Relaxed point defects in TiIr3B4 (P63/m)

Each is one defect in a periodic cell, named by the atoms that it adds and removes. Nearby atoms may have rearranged, and its site needn't be the most stable one. Unless it was free, the lattice is the bulk crystal's, which may come from another functional.

One interstitial H atom (B16HIr12Ti4), relaxed in r2SCAN with the lattice free:
33
Lattice="0 0 6.9708 -3.7338 6.4735 0 -7.4871 -0.0112 0" pbc="T T T"
B -3.184 0.31 0.861
Ir -5.28 0.499 0.86
Ir -1.529 1.637 0.865
B -5.591 2.598 0.894
B -2.402 3.552 0.87
Ir -4.382 4.318 0.878
Ti -7.47 4.351 0.941
B -7.49 -0.003 1.733
Ir -6.826 2.136 2.608
Ti -3.721 2.15 2.608
B -8.812 2.906 2.608
B -5.595 3.851 2.608
Ir -9.672 4.827 2.608
Ir -5.905 5.97 2.608
B -8.013 6.176 2.608
B -7.49 -0.003 3.483
B -5.591 2.598 4.322
B -2.402 3.552 4.346
Ir -4.382 4.318 4.338
Ti -7.47 4.351 4.275
B -3.184 0.31 4.355
Ir -5.28 0.499 4.356
Ir -1.529 1.637 4.351
B -3.726 6.449 5.227
Ti -3.758 2.143 6.093
Ir -6.779 2.154 6.093
B -8.917 2.861 6.093
H -7.656 3.604 6.093
B -5.517 3.866 6.093
Ir -9.701 4.83 6.093
Ir -5.917 5.955 6.093
B -8.016 6.136 6.093
B -3.726 6.449 6.96
